Relaxed surfaces of LiTi2N3 (Immm)

Miller indices refer to the conventional cell with roughly a = 3.0 Å, b = 4.1 Å, c = 9.1 Å. A slab's termination, or an adsorbate's site, needn't be the most stable one. Unless it was free, the lattice is the bulk crystal's, which may come from another functional.

A (010) slab (5 Li, 15 N and 10 Ti atoms), relaxed in r2SCAN:
30
Lattice="2.976 0 0 0 9.091 0 0 0 22.9371" pbc="T T F"
Li 0 0 7.265
N 1.488 4.545 7.276
N 1.488 1.745 7.401
N 1.488 7.346 7.401
Ti 0 3.063 7.484
Ti 0 6.028 7.484
N 0 0 9.393
Ti 1.488 1.455 9.36
N 0 2.892 9.396
Li 1.488 4.545 9.43
N 0 6.198 9.396
Ti 1.488 7.636 9.36
Li 0 0 11.469
N 1.488 1.706 11.469
Ti 0 3.057 11.469
N 1.488 4.545 11.469
Ti 0 6.034 11.469
N 1.488 7.385 11.469
N 0 0 13.545
N 0 2.892 13.541
Li 1.488 4.545 13.507
N 0 6.198 13.541
Ti 1.488 1.455 13.577
Ti 1.488 7.636 13.577
N 1.488 1.745 15.536
Ti 0 3.063 15.453
Ti 0 6.028 15.453
N 1.488 7.346 15.536
Li 0 0 15.672
N 1.488 4.545 15.661

A (011) slab (8 Li, 24 N and 16 Ti atoms), relaxed in r2SCAN:
48
Lattice="5.2073 0 0 -1.7008 5.7039 0 0 0 29.7061" pbc="T T F"
Li 3.05 5.56 7.435
N 3.23 0.927 8.125
N 2.348 3.84 8.121
Ti 1.797 2.095 8.743
Ti 0.901 4.919 8.816
N 0.738 0.222 9.113
N -0.068 3.085 9.239
Ti 4.356 1.317 9.739
Ti 3.502 4.126 9.77
N 2.643 2.337 10.398
N 1.777 5.192 10.45
Li 1.581 0.483 11.14
Li 0.738 3.316 11.153
N -0.264 1.471 11.794
N -1.127 4.325 11.783
Ti 2.466 5.394 12.343
Ti 3.325 2.547 12.389
N 2.439 0.732 12.978
N 1.599 3.577 12.99
Ti 0.732 1.767 13.579
Ti -0.112 4.628 13.602
N 4.303 2.836 14.146
N 3.46 5.691 14.165
Li 3.259 0.967 14.851
Li 2.405 3.828 14.855
N 0.504 4.808 15.541
N 1.362 1.959 15.56
Ti 0.569 0.167 16.104
Ti -0.275 3.027 16.127
N 4.065 1.218 16.716
N 3.225 4.062 16.728
Ti 2.34 2.248 17.317
Ti 1.497 5.105 17.363
N 1.584 0.47 17.923
N 0.722 3.324 17.912
Li -0.281 1.478 18.553
Li -1.124 4.312 18.566
N 3.022 2.457 19.308
N 2.186 5.307 19.256
Ti 2.162 0.668 19.936
Ti 1.309 3.477 19.967
N 0.525 1.709 20.467
N -0.281 4.573 20.593
Ti 3.063 5.58 20.89
Ti 3.867 2.7 20.963
N 3.316 0.954 21.585
N 2.434 3.867 21.581
Li 0.914 4.939 22.271

A (103) slab (5 Li, 15 N and 10 Ti atoms), relaxed in r2SCAN:
30
Lattice="4.1186 0 0 -2.0593 6.371 0 0 0 23.4359" pbc="T T F"
N 0 6.284 7.268
Li 2.059 2.143 7.449
Ti 0 4.377 7.535
Ti 0 0.15 7.582
N 0 2.128 7.586
N 2.059 4.421 7.571
N 0 0.128 9.538
Ti 0 2.201 9.52
N 0 4.297 9.452
Li 2.059 0.115 9.601
Ti 2.059 4.374 9.617
N 2.059 2.39 9.739
N 0 2.148 11.62
Ti 0 0.144 11.715
Ti 2.059 2.287 11.721
Li 0 4.401 11.718
N 2.059 4.401 11.718
N 2.059 0.283 11.816
N 0 0.041 13.697
Li 0 2.316 13.835
Ti 2.059 4.428 13.819
Ti 2.059 0.229 13.916
N 2.059 2.303 13.898
N 0 4.505 13.984
N 2.059 0.303 15.85
Ti 2.059 2.281 15.854
Ti 0 4.424 15.901
N 2.059 4.381 15.865
Li 0 0.288 15.987
N 0 2.518 16.168
